Relaxed point defects in PtPbTe (P213)

Each is one defect in a periodic cell, named by the atoms that it adds and removes. Nearby atoms may have rearranged, and its site needn't be the most stable one. Unless it was free, the lattice is the bulk crystal's, which may come from another functional.

One interstitial H atom (HPb16Pt16Te16), relaxed in r2SCAN with the lattice free:
49
Lattice="6.6811 6.6944 6.6811 -6.6678 6.6678 -6.6678 -6.6811 6.6811 6.6944" pbc="T T T"
Pb -5.734 5.773 -4.233
Te -7.48 7.542 -2.516
Pb -9.204 10.913 -2.392
Pb -4.177 7.562 -0.908
Te -5.785 10.865 -0.888
Pt -3.345 3.382 0.02
Pt -3.349 10.056 0.029
Pt -10.022 10.034 0.086
Pb -0.86 2.378 0.733
Te -2.43 5.815 0.839
Pb -7.502 9.119 0.881
Pb -0.85 9.129 0.877
Te -9.099 12.49 0.872
Te -2.424 12.477 0.852
H -0.901 4.286 2.368
Pb -5.744 5.777 2.419
Pb 1.007 5.921 2.409
Pb -5.733 12.463 2.447
Te -4.143 9.155 2.475
Pt 0.023 3.362 3.292
Pt -3.249 6.73 3.271
Pt -9.921 13.415 3.292
Pt -3.23 13.4 3.282
Pt -6.575 9.963 3.385
Pt 0.103 9.963 3.375
Pt -6.565 16.641 3.385
Te -7.465 7.517 4.177
Te -0.812 7.532 4.189
Pb -9.073 10.917 4.219
Pb -2.397 10.902 4.217
Te -7.475 14.209 4.193
Pb -4.165 7.564 5.786
Pb 2.502 7.562 5.785
Te -5.761 10.878 5.816
Te 0.911 10.873 5.807
Pb -4.164 14.231 5.784
Te -5.773 17.531 5.832
Pt -0.001 6.628 6.616
Pt -6.679 13.315 6.618
Pt 0.01 13.319 6.601
Pt -6.649 19.943 6.622
Pt -3.334 10.067 6.72
Te -2.411 12.497 7.526
Pb -0.836 9.131 7.553
Te 2.534 9.16 9.138
Te -4.17 9.184 9.151
Te -4.132 15.852 9.179
Pt -3.196 13.421 9.982
Pb -2.401 10.9 10.897
